Relaxed surfaces of HfCoP (Pnma)

Miller indices refer to the conventional cell with roughly a = 6.2 Å, b = 3.7 Å, c = 7.1 Å. A slab's termination, or an adsorbate's site, needn't be the most stable one. Unless it was free, the lattice is the bulk crystal's, which may come from another functional.

A (210) slab with C added as an adsorbate (1 C, 16 Co, 16 Hf and 16 P atoms), relaxed in RPBE with the first 24 atoms held:
49
Lattice="7.1562 0 0 0 9.7179 0 0 0 23.6127" pbc="T T F"
P 0.891 0.422 6.232
P 2.687 5.28 6.232
Hf 2.186 2.715 6.549
Hf 1.392 7.574 6.549
Co 0.491 4.828 7.041
Co 3.087 9.687 7.041
Co 6.742 2.146 7.177
Co 3.992 7.005 7.177
P 4.448 1.746 7.394
P 6.286 6.605 7.394
Hf 4.953 4.337 7.451
Hf 5.782 9.196 7.451
P 0.816 3.262 8.693
P 2.762 8.121 8.693
Hf 1.305 0.634 8.908
Hf 2.273 5.493 8.908
Co 3.144 2.668 9.216
Co 0.434 7.527 9.216
Co 4.031 0.117 9.507
Co 6.703 4.976 9.507
Hf 5.815 2.181 9.813
Hf 4.92 7.04 9.813
P 4.404 4.424 10.043
P 6.33 9.283 10.043
P 2.765 1.192 11.077
P 0.829 6.05 11.06
Hf 1.337 3.425 11.292
Hf 2.231 8.298 11.311
Co 0.458 0.647 11.608
Co 3.127 5.506 11.597
Co 4.025 2.953 11.889
Co 6.714 7.807 11.869
Hf 4.898 0.115 12.224
Hf 5.861 5 12.209
P 6.313 2.365 12.431
P 4.386 7.22 12.431
Hf 1.322 6.111 13.65
Hf 2.252 1.272 13.679
P 2.712 3.859 13.683
P 0.847 8.73 13.715
Co 0.424 3.501 13.91
Co 3.175 8.339 13.957
Co 6.696 0.842 14.083
Co 4.02 5.652 14.063
C 6.396 5.164 14.429
Hf 5.766 7.626 14.624
Hf 5.04 3.073 14.662
P 4.528 0.361 14.878
P 5.33 5.397 15.952

A (210) slab with C added as an adsorbate (1 C, 16 Co, 16 Hf and 16 P atoms), relaxed in RPBE with the first 24 atoms held:
49
Lattice="7.1562 0 0 0 9.7179 0 0 0 23.6127" pbc="T T F"
P 0.891 0.422 6.232
P 2.687 5.28 6.232
Hf 2.186 2.715 6.549
Hf 1.392 7.574 6.549
Co 0.491 4.828 7.041
Co 3.087 9.687 7.041
Co 6.742 2.146 7.177
Co 3.992 7.005 7.177
P 4.448 1.746 7.394
P 6.286 6.605 7.394
Hf 4.953 4.337 7.451
Hf 5.782 9.196 7.451
P 0.816 3.262 8.693
P 2.762 8.121 8.693
Hf 1.305 0.634 8.908
Hf 2.273 5.493 8.908
Co 3.144 2.668 9.216
Co 0.434 7.527 9.216
Co 4.031 0.117 9.507
Co 6.703 4.976 9.507
Hf 5.815 2.181 9.813
Hf 4.92 7.04 9.813
P 4.404 4.424 10.043
P 6.33 9.283 10.043
P 2.742 1.189 11.057
P 0.836 6.039 11.098
Hf 1.334 3.438 11.285
Hf 2.237 8.297 11.296
Co 0.431 0.636 11.608
Co 3.174 5.508 11.723
Co 4.017 2.926 11.849
Co 6.732 7.785 11.877
Hf 4.87 0.141 12.21
Hf 5.85 4.997 12.245
P 6.344 2.369 12.42
P 4.431 7.276 12.381
Hf 2.16 1.312 13.635
P 2.739 3.845 13.633
P 0.774 8.763 13.638
Hf 1.423 6.164 13.732
Co 0.44 3.443 13.964
Co 3.053 8.478 14.005
Co 6.621 0.784 14.077
Co 4.125 5.422 14.349
Hf 4.993 2.866 14.585
Hf 5.662 7.716 14.619
C 3.388 6.944 14.805
P 4.447 0.384 14.893
P 6.361 5.16 14.889

A (210) slab (16 Co, 16 Hf and 16 P atoms), relaxed in RPBE with the first 24 atoms held:
48
Lattice="7.1562 0 0 0 9.7179 0 0 0 23.6127" pbc="T T F"
P 0.891 0.422 6.232
P 2.687 5.28 6.232
Hf 2.186 2.715 6.549
Hf 1.392 7.574 6.549
Co 0.491 4.828 7.041
Co 3.087 9.687 7.041
Co 6.742 2.146 7.177
Co 3.992 7.005 7.177
P 4.448 1.746 7.394
P 6.286 6.605 7.394
Hf 4.953 4.337 7.451
Hf 5.782 9.196 7.451
P 0.816 3.262 8.693
P 2.762 8.121 8.693
Hf 1.305 0.634 8.908
Hf 2.273 5.493 8.908
Co 3.144 2.668 9.216
Co 0.434 7.527 9.216
Co 4.031 0.117 9.507
Co 6.703 4.976 9.507
Hf 5.815 2.181 9.813
Hf 4.92 7.04 9.813
P 4.404 4.424 10.043
P 6.33 9.283 10.043
P 2.752 1.193 11.07
P 0.826 6.052 11.07
Hf 1.341 3.436 11.3
Hf 2.236 8.295 11.301
Co 0.453 0.643 11.604
Co 3.124 5.501 11.604
Co 4.012 2.949 11.9
Co 6.724 7.809 11.898
Hf 4.883 0.124 12.205
Hf 5.851 4.983 12.206
P 6.343 2.355 12.42
P 4.393 7.214 12.42
Hf 2.202 1.279 13.662
P 2.706 3.87 13.722
Hf 1.374 6.139 13.661
P 0.869 8.729 13.724
Co 0.411 3.473 13.938
Co 3.163 8.331 13.936
Co 6.664 0.788 14.071
Co 4.07 5.646 14.07
Hf 4.97 2.902 14.565
Hf 5.764 7.761 14.565
P 4.467 0.337 14.881
P 6.267 5.197 14.882

A (210) slab with O added as an adsorbate (16 Co, 16 Hf, 1 O and 16 P atoms), relaxed in RPBE with the first 24 atoms held:
49
Lattice="7.1562 0 0 0 9.7179 0 0 0 23.6127" pbc="T T F"
P 0.891 0.422 6.232
P 2.687 5.28 6.232
Hf 2.186 2.715 6.549
Hf 1.392 7.574 6.549
Co 0.491 4.828 7.041
Co 3.087 9.687 7.041
Co 6.742 2.146 7.177
Co 3.992 7.005 7.177
P 4.448 1.746 7.394
P 6.286 6.605 7.394
Hf 4.953 4.337 7.451
Hf 5.782 9.196 7.451
P 0.816 3.262 8.693
P 2.762 8.121 8.693
Hf 1.305 0.634 8.908
Hf 2.273 5.493 8.908
Co 3.144 2.668 9.216
Co 0.434 7.527 9.216
Co 4.031 0.117 9.507
Co 6.703 4.976 9.507
Hf 5.815 2.181 9.813
Hf 4.92 7.04 9.813
P 4.404 4.424 10.043
P 6.33 9.283 10.043
P 2.751 1.182 11.063
P 0.834 6.039 11.09
Hf 1.328 3.427 11.285
Hf 2.258 8.274 11.303
Co 0.462 0.623 11.63
Co 3.127 5.497 11.672
Co 4.01 2.939 11.854
Co 6.72 7.78 11.911
Hf 4.885 0.129 12.206
Hf 5.85 4.982 12.22
P 6.335 2.368 12.413
P 4.435 7.232 12.407
P 2.747 3.902 13.594
P 0.843 8.816 13.616
Hf 2.235 1.307 13.655
Hf 1.39 6.202 13.843
Co 0.432 3.509 13.927
Co 3.21 8.307 14.029
Co 6.655 0.857 14.084
Co 4.066 5.73 14.163
Hf 4.975 2.938 14.567
Hf 5.819 7.82 14.567
P 4.493 0.383 14.888
P 6.258 5.226 14.896
O 2.72 6.778 15.214

A (210) slab with O added as an adsorbate (16 Co, 16 Hf, 1 O and 16 P atoms), relaxed in RPBE with the first 24 atoms held:
49
Lattice="7.1562 0 0 0 9.7179 0 0 0 23.6127" pbc="T T F"
P 0.891 0.422 6.232
P 2.687 5.28 6.232
Hf 2.186 2.715 6.549
Hf 1.392 7.574 6.549
Co 0.491 4.828 7.041
Co 3.087 9.687 7.041
Co 6.742 2.146 7.177
Co 3.992 7.005 7.177
P 4.448 1.746 7.394
P 6.286 6.605 7.394
Hf 4.953 4.337 7.451
Hf 5.782 9.196 7.451
P 0.816 3.262 8.693
P 2.762 8.121 8.693
Hf 1.305 0.634 8.908
Hf 2.273 5.493 8.908
Co 3.144 2.668 9.216
Co 0.434 7.527 9.216
Co 4.031 0.117 9.507
Co 6.703 4.976 9.507
Hf 5.815 2.181 9.813
Hf 4.92 7.04 9.813
P 4.404 4.424 10.043
P 6.33 9.283 10.043
P 2.749 1.195 11.064
P 0.856 6.042 11.099
Hf 1.336 3.437 11.295
Hf 2.248 8.284 11.283
Co 0.446 0.625 11.624
Co 3.141 5.482 11.625
Co 4.009 2.943 11.888
Co 6.712 7.772 11.911
Hf 4.876 0.125 12.2
Hf 5.863 4.989 12.2
P 6.32 2.362 12.412
P 4.39 7.221 12.427
P 0.869 8.823 13.599
Hf 2.199 1.328 13.651
P 2.689 3.93 13.697
Hf 1.366 6.23 13.787
Co 0.363 3.503 13.941
Co 3.151 8.352 13.926
Co 6.641 0.83 14.076
Co 4.14 5.663 14.096
Hf 4.904 2.853 14.566
Hf 5.815 7.824 14.575
P 4.44 0.335 14.884
P 6.168 5.051 14.869
O 7.112 6.376 15.507
